Relaxed structures from a DFT study of the reaction SiH3CH3(g) → SiH2CH3* + H* (dissociative adsorption) at the two atoms of one dimer (bare Si and bare Si) on clean Si(001)-2×1, with one As atom just under the site

They can include metastable forms and reference structures, such as a clean host or a free molecule. Learned potentials proposed many of the starting structures, and made any amorphous part.

A slab (AsCH38Si112, net moment 1 μB), relaxed in r2SCAN+rVV10 with the first 64 atoms held:
152
Lattice="15.3748 0 0 0 15.3748 0 0 0 25" pbc="T T F"
H 1.922 0.789 6
H 5.766 0.789 6
H 9.609 0.789 6
H 13.453 0.789 6
H 1.922 3.055 6
H 5.766 3.055 6
H 9.609 3.055 6
H 13.453 3.055 6
H 1.922 4.633 6
H 5.766 4.633 6
H 9.609 4.633 6
H 13.453 4.633 6
H 1.922 6.899 6
H 5.766 6.899 6
H 9.609 6.899 6
H 13.453 6.899 6
H 1.922 8.476 6
H 5.766 8.476 6
H 9.609 8.476 6
H 13.453 8.476 6
H 1.922 10.742 6
H 5.766 10.742 6
H 9.609 10.742 6
H 13.453 10.742 6
H 1.922 12.32 6
H 5.766 12.32 6
H 9.609 12.32 6
H 13.453 12.32 6
H 1.922 14.586 6
H 5.766 14.586 6
H 9.609 14.586 6
H 13.453 14.586 6
Si 1.922 1.922 6.968
Si 5.766 1.922 6.968
Si 9.609 1.922 6.968
Si 13.453 1.922 6.968
Si 1.922 5.766 6.968
Si 5.766 5.766 6.968
Si 9.609 5.766 6.968
Si 13.453 5.766 6.968
Si 1.922 9.609 6.968
Si 5.766 9.609 6.968
Si 9.609 9.609 6.968
Si 13.453 9.609 6.968
Si 1.922 13.453 6.968
Si 5.766 13.453 6.968
Si 9.609 13.453 6.968
Si 13.453 13.453 6.968
Si 0 1.922 8.327
Si 3.844 1.922 8.327
Si 7.687 1.922 8.327
Si 11.531 1.922 8.327
Si 0 5.766 8.327
Si 3.844 5.766 8.327
Si 7.687 5.766 8.327
Si 11.531 5.766 8.327
Si 0 9.609 8.327
Si 3.844 9.609 8.327
Si 7.687 9.609 8.327
Si 11.531 9.609 8.327
Si 0 13.453 8.327
Si 3.844 13.453 8.327
Si 7.687 13.453 8.327
Si 11.531 13.453 8.327
Si 7.629 0 9.689
Si 11.545 0.002 9.692
Si 15.314 0 9.686
Si 3.889 3.842 9.678
Si 7.669 3.843 9.678
Si 11.59 3.845 9.688
Si 15.355 3.845 9.685
Si 3.856 7.686 9.681
Si 7.628 7.687 9.673
Si 11.564 7.688 9.677
Si 15.325 7.687 9.682
Si 3.901 11.531 9.684
Si 7.67 11.533 9.685
Si 11.591 11.53 9.686
Si 15.359 11.531 9.685
Si 3.855 15.373 9.686
Si 9.626 3.836 10.95
Si 9.589 7.722 10.918
Si 1.949 11.531 10.949
Si 9.634 11.541 10.947
Si 9.58 0.002 10.963
Si 1.943 3.838 10.951
Si 1.9 7.688 10.953
Si 1.891 15.371 10.952
Si 13.425 0.001 11.146
Si 5.788 3.813 11.118
Si 13.479 3.844 11.145
Si 5.742 7.706 11.126
Si 13.438 7.695 11.137
Si 5.793 11.531 11.136
Si 13.482 11.534 11.142
Si 5.734 15.361 11.138
Si 9.665 5.795 12.204
Si 1.916 1.918 12.275
Si 9.608 1.927 12.298
Si 1.935 5.762 12.269
Si 1.93 9.61 12.275
Si 9.614 9.621 12.263
Si 1.923 13.449 12.278
Si 9.617 13.453 12.287
Si 5.739 1.907 12.543
Si 5.706 5.752 12.477
Si 13.468 5.774 12.541
Si 5.771 9.614 12.547
Si 13.464 9.611 12.547
Si 13.456 1.924 12.555
Si 5.763 13.444 12.553
Si 13.458 13.453 12.554
As 7.807 5.825 13.729
Si 0.106 1.815 13.809
Si 7.755 1.762 13.799
Si 3.725 2.022 13.806
Si 11.43 2.023 13.812
Si 3.742 5.646 13.819
Si 11.416 5.699 13.772
Si 0.122 5.87 13.802
Si 0.116 9.51 13.801
Si 7.801 9.475 13.786
Si 3.748 9.726 13.799
Si 11.419 9.718 13.768
Si 3.738 13.344 13.807
Si 11.435 13.347 13.811
Si 7.794 13.522 13.802
Si 0.108 13.559 13.806
Si 0.989 3.839 14.538
Si 8.711 3.751 14.485
Si 2.893 7.693 14.519
Si 0.99 11.536 14.535
Si 8.69 11.495 14.526
Si 2.859 15.368 14.538
Si 10.559 15.369 14.553
Si 10.625 7.717 14.685
Si 10.907 3.881 15.238
Si 0.676 7.691 15.243
Si 10.911 11.513 15.248
Si 3.213 3.833 15.276
Si 8.283 7.681 15.32
Si 3.214 11.532 15.266
Si 8.328 15.341 15.253
Si 0.635 15.373 15.262
H 11.166 7.662 16.348
H 13.28 8.837 16.286
H 13.509 5.759 16.458
Si 12.504 7.905 17.127
C 13.266 6.244 17.405
H 12.596 5.594 17.968
H 14.198 6.369 17.963
H 11.995 8.56 18.352

A slab (AsCH38Si112, net moment 1 μB), relaxed in r2SCAN+rVV10 with the first 64 atoms held:
152
Lattice="15.3748 0 0 0 15.3748 0 0 0 25" pbc="T T F"
H 1.922 0.789 6
H 5.766 0.789 6
H 9.609 0.789 6
H 13.453 0.789 6
H 1.922 3.055 6
H 5.766 3.055 6
H 9.609 3.055 6
H 13.453 3.055 6
H 1.922 4.633 6
H 5.766 4.633 6
H 9.609 4.633 6
H 13.453 4.633 6
H 1.922 6.899 6
H 5.766 6.899 6
H 9.609 6.899 6
H 13.453 6.899 6
H 1.922 8.476 6
H 5.766 8.476 6
H 9.609 8.476 6
H 13.453 8.476 6
H 1.922 10.742 6
H 5.766 10.742 6
H 9.609 10.742 6
H 13.453 10.742 6
H 1.922 12.32 6
H 5.766 12.32 6
H 9.609 12.32 6
H 13.453 12.32 6
H 1.922 14.586 6
H 5.766 14.586 6
H 9.609 14.586 6
H 13.453 14.586 6
Si 1.922 1.922 6.968
Si 5.766 1.922 6.968
Si 9.609 1.922 6.968
Si 13.453 1.922 6.968
Si 1.922 5.766 6.968
Si 5.766 5.766 6.968
Si 9.609 5.766 6.968
Si 13.453 5.766 6.968
Si 1.922 9.609 6.968
Si 5.766 9.609 6.968
Si 9.609 9.609 6.968
Si 13.453 9.609 6.968
Si 1.922 13.453 6.968
Si 5.766 13.453 6.968
Si 9.609 13.453 6.968
Si 13.453 13.453 6.968
Si 0 1.922 8.327
Si 3.844 1.922 8.327
Si 7.687 1.922 8.327
Si 11.531 1.922 8.327
Si 0 5.766 8.327
Si 3.844 5.766 8.327
Si 7.687 5.766 8.327
Si 11.531 5.766 8.327
Si 0 9.609 8.327
Si 3.844 9.609 8.327
Si 7.687 9.609 8.327
Si 11.531 9.609 8.327
Si 0 13.453 8.327
Si 3.844 13.453 8.327
Si 7.687 13.453 8.327
Si 11.531 13.453 8.327
Si 7.627 0 9.689
Si 11.545 0.002 9.691
Si 15.316 0 9.686
Si 3.886 3.842 9.682
Si 7.664 3.841 9.676
Si 11.591 3.845 9.685
Si 15.357 3.845 9.685
Si 3.859 7.686 9.681
Si 7.625 7.688 9.671
Si 11.565 7.688 9.676
Si 15.328 7.687 9.682
Si 3.899 11.53 9.689
Si 7.668 11.534 9.685
Si 11.592 11.53 9.685
Si 15.362 11.531 9.686
Si 3.855 15.373 9.687
Si 9.623 3.833 10.939
Si 9.586 7.724 10.911
Si 9.633 11.543 10.943
Si 9.578 0.004 10.96
Si 1.94 3.841 10.96
Si 1.905 7.687 10.953
Si 1.948 11.528 10.959
Si 1.892 15.371 10.954
Si 13.425 0.001 11.144
Si 5.786 3.812 11.124
Si 13.479 3.845 11.141
Si 5.744 7.705 11.129
Si 13.44 7.694 11.133
Si 5.793 11.529 11.142
Si 13.484 11.534 11.138
Si 5.735 15.361 11.141
Si 9.663 5.792 12.188
Si 1.913 1.917 12.277
Si 9.609 1.931 12.297
Si 1.935 5.768 12.276
Si 1.933 9.603 12.28
Si 9.613 9.623 12.257
Si 1.922 13.45 12.28
Si 9.617 13.455 12.284
Si 5.74 1.905 12.55
Si 5.708 5.752 12.484
Si 13.468 5.774 12.535
Si 13.467 9.612 12.542
Si 13.461 13.452 12.549
Si 13.459 1.927 12.55
Si 5.776 9.61 12.554
Si 5.763 13.445 12.558
Si 11.408 5.703 13.748
As 7.818 5.823 13.729
Si 0.103 1.814 13.809
Si 7.759 1.76 13.809
Si 3.72 2.018 13.807
Si 11.436 2.032 13.811
Si 3.743 5.649 13.825
Si 0.119 5.868 13.802
Si 0.118 9.506 13.798
Si 7.81 9.468 13.793
Si 3.751 9.718 13.804
Si 11.416 9.711 13.755
Si 11.441 13.343 13.807
Si 3.736 13.35 13.808
Si 7.799 13.52 13.805
Si 0.107 13.559 13.806
Si 8.729 3.75 14.487
Si 0.981 3.838 14.534
Si 2.905 7.691 14.54
Si 0.985 11.534 14.529
Si 8.701 11.49 14.529
Si 2.845 15.368 14.536
Si 10.57 15.371 14.547
Si 10.649 7.713 14.717
Si 10.926 3.895 15.234
Si 10.924 11.507 15.241
Si 3.204 3.83 15.271
Si 0.668 7.688 15.252
Si 8.296 7.675 15.335
Si 3.206 11.532 15.256
Si 8.345 15.337 15.254
Si 0.623 15.372 15.267
H 13.338 8.874 15.868
H 13.31 6.377 16.041
H 11.32 7.675 16.299
Si 12.905 7.677 16.608
C 12.976 7.812 18.452
H 14.023 7.808 18.765
H 12.519 8.744 18.787
H 12.468 6.974 18.928

A slab (AsCH38Si112, net moment 1 μB), relaxed in r2SCAN+rVV10 with the first 64 atoms held:
152
Lattice="15.3748 0 0 0 15.3748 0 0 0 25" pbc="T T F"
H 1.922 0.789 6
H 5.766 0.789 6
H 9.609 0.789 6
H 13.453 0.789 6
H 1.922 3.055 6
H 5.766 3.055 6
H 9.609 3.055 6
H 13.453 3.055 6
H 1.922 4.633 6
H 5.766 4.633 6
H 9.609 4.633 6
H 13.453 4.633 6
H 1.922 6.899 6
H 5.766 6.899 6
H 9.609 6.899 6
H 13.453 6.899 6
H 1.922 8.476 6
H 5.766 8.476 6
H 9.609 8.476 6
H 13.453 8.476 6
H 1.922 10.742 6
H 5.766 10.742 6
H 9.609 10.742 6
H 13.453 10.742 6
H 1.922 12.32 6
H 5.766 12.32 6
H 9.609 12.32 6
H 13.453 12.32 6
H 1.922 14.586 6
H 5.766 14.586 6
H 9.609 14.586 6
H 13.453 14.586 6
Si 1.922 1.922 6.968
Si 5.766 1.922 6.968
Si 9.609 1.922 6.968
Si 13.453 1.922 6.968
Si 1.922 5.766 6.968
Si 5.766 5.766 6.968
Si 9.609 5.766 6.968
Si 13.453 5.766 6.968
Si 1.922 9.609 6.968
Si 5.766 9.609 6.968
Si 9.609 9.609 6.968
Si 13.453 9.609 6.968
Si 1.922 13.453 6.968
Si 5.766 13.453 6.968
Si 9.609 13.453 6.968
Si 13.453 13.453 6.968
Si 0 1.922 8.327
Si 3.844 1.922 8.327
Si 7.687 1.922 8.327
Si 11.531 1.922 8.327
Si 0 5.766 8.327
Si 3.844 5.766 8.327
Si 7.687 5.766 8.327
Si 11.531 5.766 8.327
Si 0 9.609 8.327
Si 3.844 9.609 8.327
Si 7.687 9.609 8.327
Si 11.531 9.609 8.327
Si 0 13.453 8.327
Si 3.844 13.453 8.327
Si 7.687 13.453 8.327
Si 11.531 13.453 8.327
Si 7.631 -0.001 9.688
Si 11.544 0.002 9.687
Si 15.309 0 9.682
Si 3.892 3.841 9.676
Si 7.668 3.843 9.679
Si 11.583 3.844 9.688
Si 15.351 3.844 9.684
Si 3.862 7.687 9.685
Si 7.64 7.689 9.684
Si 11.559 7.688 9.681
Si 15.319 7.689 9.683
Si 3.908 11.53 9.681
Si 7.675 11.531 9.685
Si 11.592 11.531 9.683
Si 15.359 11.532 9.684
Si 3.858 15.373 9.686
Si 1.944 3.841 10.943
Si 1.898 7.688 10.948
Si 9.598 7.722 10.947
Si 1.955 11.531 10.94
Si 9.639 11.534 10.947
Si 1.888 15.373 10.943
Si 9.621 3.83 10.957
Si 9.583 15.371 10.957
Si 13.421 0.002 11.14
Si 5.785 3.814 11.12
Si 13.474 3.846 11.142
Si 5.749 7.705 11.135
Si 13.432 7.697 11.138
Si 5.795 11.526 11.137
Si 13.482 11.536 11.138
Si 5.737 15.361 11.139
Si 9.678 5.784 12.223
Si 1.909 1.92 12.269
Si 9.596 1.917 12.294
Si 1.929 5.762 12.267
Si 1.931 9.612 12.27
Si 9.639 9.625 12.285
Si 1.922 13.451 12.269
Si 9.621 13.45 12.269
Si 5.743 1.908 12.546
Si 13.443 1.923 12.547
Si 5.707 5.747 12.487
Si 13.459 5.776 12.537
Si 13.452 9.618 12.547
Si 13.446 13.457 12.544
Si 5.782 9.616 12.561
Si 5.773 13.441 12.552
As 7.809 5.811 13.737
Si 0.094 1.814 13.803
Si 7.756 1.758 13.806
Si 3.72 2.026 13.803
Si 11.419 2.022 13.808
Si 3.733 5.65 13.823
Si 11.431 5.706 13.792
Si 0.109 5.874 13.799
Si 0.108 9.506 13.793
Si 7.829 9.507 13.785
Si 3.747 9.72 13.803
Si 11.442 9.756 13.816
Si 3.74 13.347 13.799
Si 11.428 13.34 13.805
Si 7.818 13.521 13.777
Si 0.099 13.56 13.796
Si 8.725 3.743 14.484
Si 0.974 3.841 14.537
Si 2.861 7.694 14.536
Si 0.981 11.534 14.532
Si 2.844 15.369 14.531
Si 10.543 15.363 14.521
Si 10.592 7.731 14.566
Si 8.64 11.516 14.695
Si 10.917 3.873 15.247
Si 3.2 3.832 15.274
Si 0.636 7.692 15.253
Si 8.333 7.688 15.285
Si 3.207 11.536 15.255
Si 10.952 11.552 15.313
Si 8.32 15.327 15.25
Si 0.621 15.371 15.257
H 7.773 11.696 16.221
H 5.879 9.533 16.951
H 8.898 9.89 17.416
Si 7.827 10.895 17.561
C 6.135 10.184 17.79
H 5.376 10.963 17.868
H 8.207 11.957 18.519
H 6.114 9.58 18.7
